Relaxed structures: Ru(0001) on LaAlO3(11−20) (rhombohedral perovskite structure)

The metal film is strained to fit the substrate, and the learned potential PET-MAD placed it. DFT then relaxed the substrate's upper half and the film's two nearest planes, with the rest of the film rigid.

The substrate's slab alone (24 Al, 24 La and 72 O atoms), relaxed in r2SCAN+rVV10:
120
Lattice="-7.5501 -5.3435 0 7.591 -10.6871 0 0 0 29.5678" pbc="T T F"
O 0.052 -12.362 5.5
O -3.779 -9.016 5.5
O 3.785 -9.016 5.5
O 0.038 -7.019 5.5
O -3.793 -3.673 5.5
O 0.024 -1.675 5.5
O -1.864 -10.689 6.412
O 5.7 -10.689 6.412
La -1.871 -8.017 6.418
La 5.693 -8.017 6.418
O -1.878 -5.346 6.412
La -1.884 -2.674 6.418
La 1.925 -13.361 6.457
O 1.918 -10.688 6.539
La 1.911 -8.018 6.457
O -5.66 -5.345 6.539
O 1.904 -5.345 6.539
La 1.898 -2.674 6.457
Al 0.009 -10.907 6.594
Al -3.737 -10.471 6.594
Al 3.827 -10.471 6.594
Al -0.005 -5.563 6.594
Al -3.751 -5.128 6.594
Al -0.018 -0.22 6.594
O -0.016 -14.601 7.616
O 3.864 -12.12 7.615
O -0.029 -9.258 7.616
O -3.713 -6.776 7.615
O 3.851 -6.776 7.615
O -0.043 -3.914 7.616
O -0.037 -11.887 8.091
O -3.692 -9.49 8.091
O 3.872 -9.49 8.091
O -0.05 -6.543 8.091
O -3.705 -4.147 8.091
O -0.064 -1.2 8.091
O 1.925 -13.36 9.063
O 1.911 -8.016 9.063
O 1.897 -2.672 9.063
Al 0.046 -13.366 9.187
Al 3.803 -13.354 9.187
La -1.864 -10.688 9.22
La 1.918 -10.688 9.209
La 5.7 -10.688 9.22
Al -3.774 -8.01 9.187
Al 0.033 -8.022 9.187
Al 3.789 -8.01 9.187
La -5.66 -5.345 9.209
La -1.877 -5.345 9.22
La 1.904 -5.345 9.209
Al 0.019 -2.679 9.187
O -1.871 -8.016 9.293
O 5.693 -8.016 9.293
O -1.885 -2.672 9.293
O 0.143 -14.769 10.464
O 3.707 -11.948 10.464
O 0.13 -9.426 10.464
O -3.871 -6.605 10.464
O 3.693 -6.605 10.464
O 0.116 -4.082 10.464
O 0.136 -12.098 10.614
O -3.864 -9.277 10.614
O 3.7 -9.277 10.614
O 0.123 -6.754 10.614
O -3.878 -3.933 10.614
O 0.109 -1.411 10.614
O -1.864 -10.688 11.786
O 5.7 -10.688 11.786
O -1.878 -5.344 11.786
La 1.925 -13.36 11.869
Al 0.04 -10.694 11.891
Al 3.796 -10.682 11.891
La -1.871 -8.017 11.858
La 1.911 -8.017 11.869
La 5.692 -8.017 11.858
Al -7.537 -5.35 11.891
Al 0.026 -5.35 11.891
Al -3.781 -5.338 11.891
Al 3.782 -5.338 11.891
La -1.885 -2.673 11.858
La 1.898 -2.673 11.869
O 1.918 -10.687 12.015
O -5.659 -5.344 12.015
O 1.904 -5.344 12.015
O -0.03 -14.558 12.986
O 3.879 -12.162 12.986
O -0.044 -9.214 12.986
O -3.699 -6.818 12.986
O 3.865 -6.819 12.986
O -0.057 -3.871 12.986
O -0.022 -11.929 13.463
O -3.706 -9.448 13.462
O 3.858 -9.448 13.462
O -0.035 -6.585 13.463
O -3.72 -4.104 13.462
O -0.049 -1.242 13.463
Al 0.016 -13.578 14.483
O 1.925 -13.361 14.538
Al 3.833 -13.142 14.483
Al 0.002 -8.235 14.483
O 1.911 -8.018 14.538
Al -3.744 -7.799 14.483
Al 3.82 -7.799 14.483
Al -0.012 -2.891 14.483
O 1.897 -2.674 14.538
La 1.918 -10.688 14.621
La -5.66 -5.345 14.621
La 1.904 -5.345 14.621
La -1.864 -10.689 14.659
La 5.7 -10.689 14.659
O -1.871 -8.016 14.664
O 5.693 -8.016 14.664
La -1.878 -5.346 14.659
O -1.885 -2.672 14.664
O 0.057 -15.033 15.577
O 3.791 -11.688 15.577
O 0.044 -9.69 15.577
O -3.786 -6.344 15.577
O 3.777 -6.345 15.577
O 0.03 -4.346 15.577

The strained film alone (80 Ru atoms), relaxed in r2SCAN+rVV10:
80
Lattice="-7.5501 -5.3435 0 7.591 -10.6871 0 0 0 29.5678" pbc="T T F"
Ru 0.642 -15.214 17.822
Ru -0.876 -13.077 17.822
Ru 1.77 -12.809 17.822
Ru 4.417 -12.542 17.822
Ru -2.395 -10.939 17.822
Ru 0.252 -10.672 17.822
Ru 2.899 -10.405 17.822
Ru 5.545 -10.138 17.822
Ru -3.913 -8.802 17.822
Ru -1.266 -8.535 17.822
Ru 1.38 -8.267 17.822
Ru 4.027 -8 17.822
Ru -5.431 -6.664 17.822
Ru -2.784 -6.397 17.822
Ru -0.138 -6.13 17.822
Ru 2.509 -5.863 17.822
Ru -4.303 -4.26 17.822
Ru -1.656 -3.993 17.822
Ru 0.991 -3.725 17.822
Ru -0.528 -1.588 17.822
Ru 0.519 -13.694 19.909
Ru 3.166 -13.427 19.909
Ru -0.999 -11.557 19.909
Ru 1.648 -11.289 19.909
Ru 4.295 -11.022 19.909
Ru 6.941 -10.755 19.909
Ru -2.517 -9.419 19.909
Ru 0.13 -9.152 19.909
Ru 2.776 -8.885 19.909
Ru 5.423 -8.618 19.909
Ru -4.035 -7.282 19.909
Ru -1.388 -7.015 19.909
Ru 1.258 -6.747 19.909
Ru 3.905 -6.48 19.909
Ru -5.553 -5.144 19.909
Ru -2.907 -4.877 19.909
Ru -0.26 -4.61 19.909
Ru 2.387 -4.343 19.909
Ru -1.778 -2.473 19.909
Ru 0.868 -2.205 19.909
Ru 0.639 -15.216 22.05
Ru -0.879 -13.079 22.05
Ru 1.767 -12.812 22.05
Ru 4.414 -12.545 22.05
Ru -2.398 -10.942 22.05
Ru 0.249 -10.674 22.05
Ru 2.896 -10.407 22.05
Ru 5.542 -10.14 22.05
Ru -3.916 -8.804 22.05
Ru -1.269 -8.537 22.05
Ru 1.378 -8.27 22.05
Ru 4.024 -8.003 22.05
Ru -5.434 -6.667 22.05
Ru -2.787 -6.4 22.05
Ru -0.141 -6.132 22.05
Ru 2.506 -5.865 22.05
Ru -4.306 -4.262 22.05
Ru -1.659 -3.995 22.05
Ru 0.988 -3.728 22.05
Ru -0.53 -1.59 22.05
Ru 0.509 -13.703 24.178
Ru 3.156 -13.435 24.178
Ru -1.009 -11.565 24.178
Ru 1.637 -11.298 24.178
Ru 4.284 -11.031 24.178
Ru 6.931 -10.763 24.178
Ru -2.527 -9.428 24.178
Ru 0.119 -9.16 24.178
Ru 2.766 -8.893 24.178
Ru 5.412 -8.626 24.178
Ru -4.046 -7.29 24.178
Ru -1.399 -7.023 24.178
Ru 1.248 -6.756 24.178
Ru 3.894 -6.489 24.178
Ru -5.564 -5.153 24.178
Ru -2.917 -4.886 24.178
Ru -0.271 -4.618 24.178
Ru 2.376 -4.351 24.178
Ru -1.789 -2.481 24.178
Ru 0.858 -2.214 24.178
